Relaxed structures: R3c Ag3AsSe3(11-20) on P63mc CdBr2(0001) [4H polytype]

2 cells of Ag3AsSe3(11-20) on 8 of CdBr2(0001), with [1-10-1] along [1-100]; the film is strained by +0.7% and −3.6% in the plane and +1.7% along its normal. The learned potential PET-MAD placed the film on the substrate, for up to three pairs of terminations. DFT then relaxed up to 6 Å on each side of the interface, with the rest of the substrate held and the rest of the film rigid, and the same atoms of each slab alone.

The interface (48 Ag, 16 As, 64 Br, 32 Cd and 48 Se atoms), relaxed in r2SCAN+rVV10:
208
Lattice="0 6.9108 0 -15.9598 0 0 0 0 60.48" pbc="T T F"
Br -11.97 2.3 6.833
Br -7.98 2.3 6.833
Br -3.99 2.3 6.833
Br 0 2.3 6.833
Br -13.965 5.755 6.833
Br -9.975 5.755 6.833
Br -5.985 5.755 6.833
Br -1.995 5.755 6.833
Cd -13.964 1.148 8.394
Cd -9.974 1.148 8.394
Cd -5.984 1.148 8.394
Cd -1.994 1.148 8.394
Cd -11.969 4.603 8.394
Cd -7.979 4.603 8.394
Cd -3.989 4.603 8.394
Cd 0.001 4.603 8.394
Br -13.965 3.451 9.954
Br -9.975 3.451 9.954
Br -5.985 3.451 9.954
Br -1.995 3.451 9.954
Br -11.97 6.907 9.954
Br -7.98 6.907 9.954
Br -3.99 6.907 9.954
Br 0 6.907 9.954
Br -13.965 1.152 13.097
Br -9.975 1.152 13.097
Br -5.985 1.152 13.097
Br -1.995 1.152 13.097
Br -11.97 4.607 13.097
Br -7.98 4.607 13.097
Br -3.99 4.607 13.097
Br 0 4.607 13.097
Cd -11.97 2.304 14.668
Cd -7.98 2.304 14.668
Cd -3.99 2.304 14.668
Cd 0 2.304 14.668
Cd -13.965 5.759 14.668
Cd -9.975 5.759 14.668
Cd -5.985 5.759 14.668
Cd -1.995 5.759 14.668
Br -11.97 0 16.238
Br -7.98 0 16.238
Br -3.99 0 16.238
Br 0 0 16.238
Br -13.965 3.455 16.238
Br -9.975 3.455 16.238
Br -5.985 3.455 16.238
Br -1.995 3.455 16.238
Br -11.97 2.304 19.403
Br -7.98 2.304 19.403
Br -3.99 2.304 19.403
Br 0 2.304 19.403
Br -13.965 5.759 19.403
Br -9.975 5.759 19.403
Br -5.985 5.759 19.403
Br -1.995 5.759 19.403
Cd -13.965 1.152 20.974
Cd -9.975 1.152 20.974
Cd -5.985 1.152 20.974
Cd -1.995 1.152 20.974
Cd -11.97 4.607 20.974
Cd -7.98 4.607 20.974
Cd -3.99 4.607 20.974
Cd 0 4.607 20.974
Br -11.97 0 22.544
Br -7.98 0 22.544
Br -3.99 0 22.544
Br 0 0 22.544
Br -13.965 3.455 22.544
Br -9.975 3.455 22.544
Br -5.985 3.455 22.544
Br -1.995 3.455 22.544
Br -9.952 1.179 25.636
Br -11.994 4.606 25.628
Br -7.947 4.588 25.635
Br -5.957 1.149 25.699
Br -13.954 1.176 25.651
Br -2.014 1.159 25.71
Br -3.949 4.612 25.726
Br -0.006 4.648 25.711
Cd -9.966 5.745 27.128
Cd -15.938 2.342 27.214
Cd -11.963 2.324 27.215
Cd -7.983 2.304 27.24
Cd -5.957 5.745 27.235
Cd -13.944 5.784 27.241
Cd -3.993 2.296 27.299
Cd -1.988 5.8 27.325
Br -11.916 0.009 28.726
Br -7.99 6.852 28.743
Br -15.912 0.096 28.787
Br -13.936 3.482 28.825
Br -9.985 3.487 28.772
Br -6.013 3.45 28.807
Br -1.981 3.454 28.839
Br -3.994 -0.001 28.89
Se -8.344 1.699 31.662
Se -0.414 5.079 31.669
Se -4.54 3.222 32.186
Se -12.544 6.691 32.214
Ag -1.893 3.044 32.251
Ag -9.902 6.628 32.253
Ag -15.047 3.131 32.526
Ag -7.125 6.644 32.632
Se -1.856 0.74 33.57
Ag -4.875 1.108 33.598
As -7.788 2.951 33.627
Se -9.839 4.272 33.567
Ag -12.879 4.572 33.614
As -15.768 6.324 33.627
As -11.824 1.145 34.031
As -3.813 4.58 34.005
Se -13.825 2.395 34.591
Se -5.805 5.842 34.601
Ag -1 2.671 35.059
Ag -9.02 6.184 35.095
Se -8.437 1.705 35.68
Se -0.468 5.108 35.683
Se -4.164 2.987 35.824
Se -12.155 6.447 35.835
Ag -2.612 0.381 36.096
Ag -10.581 3.813 36.092
Ag -6.149 1.013 36.661
Ag -14.136 4.465 36.679
Ag -14.097 0.683 37.182
Ag -6.117 4.138 37.182
Ag -10.875 0.679 37.664
Ag -2.895 4.134 37.664
Se -0.345 1.828 37.782
Se -8.325 5.283 37.782
Se -12.223 3.179 37.98
Se -4.243 6.634 37.98
Ag -8.795 2.889 38.509
Ag -0.815 6.344 38.509
Se -5.62 2.675 39.542
Se -13.6 6.13 39.542
As -3.62 1.338 39.691
As -11.6 4.793 39.691
As -15.588 3.061 39.756
As -7.609 6.517 39.756
Se -9.606 0.945 39.912
Se -1.626 4.401 39.912
Ag -12.789 1.162 40.948
Ag -4.809 4.618 40.948
Se -0.253 1.453 41.476
Se -8.232 4.908 41.476
Se -4.328 0.1 41.669
Se -12.308 3.555 41.669
Ag -6.883 2.405 41.793
Ag -14.863 5.861 41.793
Ag -10.101 2.414 42.271
Ag -2.12 5.87 42.271
Ag -2.127 2.411 42.953
Ag -10.107 5.866 42.953
Ag -14.865 2.407 43.435
Ag -6.885 5.862 43.435
Se -12.315 0.1 43.553
Se -4.335 3.555 43.553
Se -8.233 1.451 43.751
Se -0.253 4.907 43.751
Ag -4.805 1.161 44.28
Ag -12.785 4.616 44.28
Se -1.63 0.947 45.312
Se -9.61 4.403 45.312
As -11.599 1.334 45.527
As -7.61 3.066 45.462
As -3.619 4.789 45.527
As -15.59 6.521 45.462
Se -13.596 2.673 45.682
Se -5.616 6.128 45.682
Ag -0.819 2.89 46.718
Ag -8.799 6.345 46.718
Se -4.242 3.181 47.246
Se -12.222 6.636 47.246
Se -8.318 1.827 47.439
Se -0.338 5.283 47.439
Ag -2.893 0.678 47.564
Ag -10.873 4.133 47.564
Ag -6.111 0.686 48.041
Ag -14.09 4.142 48.041
Ag -14.143 1.028 48.536
Ag -6.163 4.483 48.536
Ag -10.567 0.273 49.139
Ag -2.587 3.728 49.139
Se -12.139 2.958 49.398
Se -4.159 6.413 49.398
Se -0.462 1.69 49.568
Se -8.442 5.146 49.568
Ag -9.013 2.685 50.118
Ag -1.033 6.141 50.118
Se -5.846 2.375 50.591
Se -13.826 5.831 50.591
As -3.849 1.11 51.207
As -11.829 4.566 51.207
Ag -12.847 1.09 51.559
Ag -4.867 4.545 51.559
Se -9.848 0.776 51.656
As -15.795 2.889 51.661
Se -1.868 4.231 51.656
As -7.815 6.344 51.661
Ag -7.135 3.199 52.562
Ag -15.115 6.654 52.562
Ag -9.902 3.145 52.943
Ag -1.922 6.601 52.943
Se -12.55 3.196 53.017
Se -4.57 6.651 53.017
Se -0.389 1.645 53.65
Se -8.369 5.101 53.65

The strained slab of R3c Ag3AsSe3(11-20) alone (48 Ag, 16 As and 48 Se atoms), relaxed in r2SCAN+rVV10:
112
Lattice="0 6.9108 0 -15.9598 0 0 0 0 35.84" pbc="T T F"
Se -8.421 1.652 6.894
Se -0.443 5.105 6.895
Se -4.596 3.211 7.506
Se -12.573 6.665 7.506
Ag -1.947 3.131 7.623
Ag -9.923 6.588 7.623
Ag -15.144 3.231 7.988
Ag -7.157 6.689 7.98
As -7.828 2.92 8.845
As -15.809 6.376 8.843
Se -1.905 0.783 8.888
Se -9.882 4.239 8.887
Ag -4.892 1.108 8.962
Ag -12.874 4.562 8.959
As -11.85 1.135 9.306
As -3.871 4.592 9.305
Se -13.841 2.379 9.939
Se -5.862 5.835 9.937
Ag -1.085 2.696 10.442
Ag -9.055 6.151 10.437
Se -8.427 1.692 10.943
Se -0.446 5.147 10.941
Se -4.151 2.995 11.133
Se -12.13 6.449 11.134
Ag -2.511 0.233 11.441
Ag -10.498 3.7 11.438
Ag -6.127 1.052 11.951
Ag -14.107 4.507 11.952
Ag -14.091 0.694 12.492
Ag -6.111 4.149 12.492
Ag -10.869 0.69 12.974
Ag -2.889 4.145 12.974
Se -0.339 1.838 13.092
Se -8.319 5.294 13.092
Se -12.217 3.19 13.29
Se -4.237 6.645 13.29
Ag -8.789 2.899 13.819
Ag -0.809 6.355 13.819
Se -5.614 2.686 14.852
Se -13.594 6.141 14.852
As -3.614 1.349 15.001
As -11.594 4.804 15.001
As -15.583 3.072 15.066
As -7.603 6.527 15.066
Se -9.601 0.956 15.222
Se -1.621 4.411 15.222
Ag -12.783 1.173 16.258
Ag -4.803 4.628 16.258
Se -0.247 1.464 16.786
Se -8.226 4.919 16.786
Se -4.322 0.11 16.979
Se -12.302 3.566 16.979
Ag -6.877 2.416 17.103
Ag -14.857 5.872 17.103
Ag -10.095 2.425 17.581
Ag -2.115 5.88 17.581
Ag -2.121 2.422 18.263
Ag -10.101 5.877 18.263
Ag -14.859 2.417 18.745
Ag -6.879 5.873 18.745
Se -12.309 0.111 18.862
Se -4.329 3.566 18.862
Se -8.227 1.462 19.061
Se -0.247 4.917 19.061
Ag -4.799 1.172 19.59
Ag -12.779 4.627 19.59
Se -1.625 0.958 20.622
Se -9.604 4.413 20.622
As -11.593 1.344 20.837
As -7.604 3.076 20.772
As -3.613 4.8 20.837
As -15.584 6.532 20.772
Se -13.59 2.684 20.992
Se -5.611 6.139 20.992
Ag -0.813 2.901 22.028
Ag -8.793 6.356 22.028
Se -4.237 3.191 22.556
Se -12.216 6.647 22.556
Se -8.312 1.838 22.749
Se -0.332 5.293 22.749
Ag -2.887 0.689 22.874
Ag -10.867 4.144 22.874
Ag -6.105 0.697 23.351
Ag -14.084 4.153 23.351
Ag -14.137 1.039 23.846
Ag -6.157 4.494 23.846
Ag -10.561 0.284 24.449
Ag -2.581 3.739 24.449
Se -12.133 2.968 24.708
Se -4.153 6.424 24.708
Se -0.456 1.701 24.877
Se -8.436 5.156 24.877
Ag -9.007 2.696 25.428
Ag -1.028 6.152 25.428
Se -5.84 2.386 25.901
Se -13.82 5.842 25.901
As -3.843 1.121 26.517
As -11.823 4.577 26.517
Ag -12.841 1.101 26.869
Ag -4.861 4.556 26.869
Se -9.842 0.787 26.966
As -15.789 2.899 26.971
Se -1.862 4.242 26.966
As -7.809 6.355 26.971
Ag -7.129 3.209 27.872
Ag -15.109 6.665 27.872
Se -12.544 3.206 28.327
Ag -9.896 3.156 28.253
Ag -1.916 6.612 28.253
Se -4.564 6.662 28.327
Se -0.383 1.656 28.96
Se -8.363 5.112 28.96
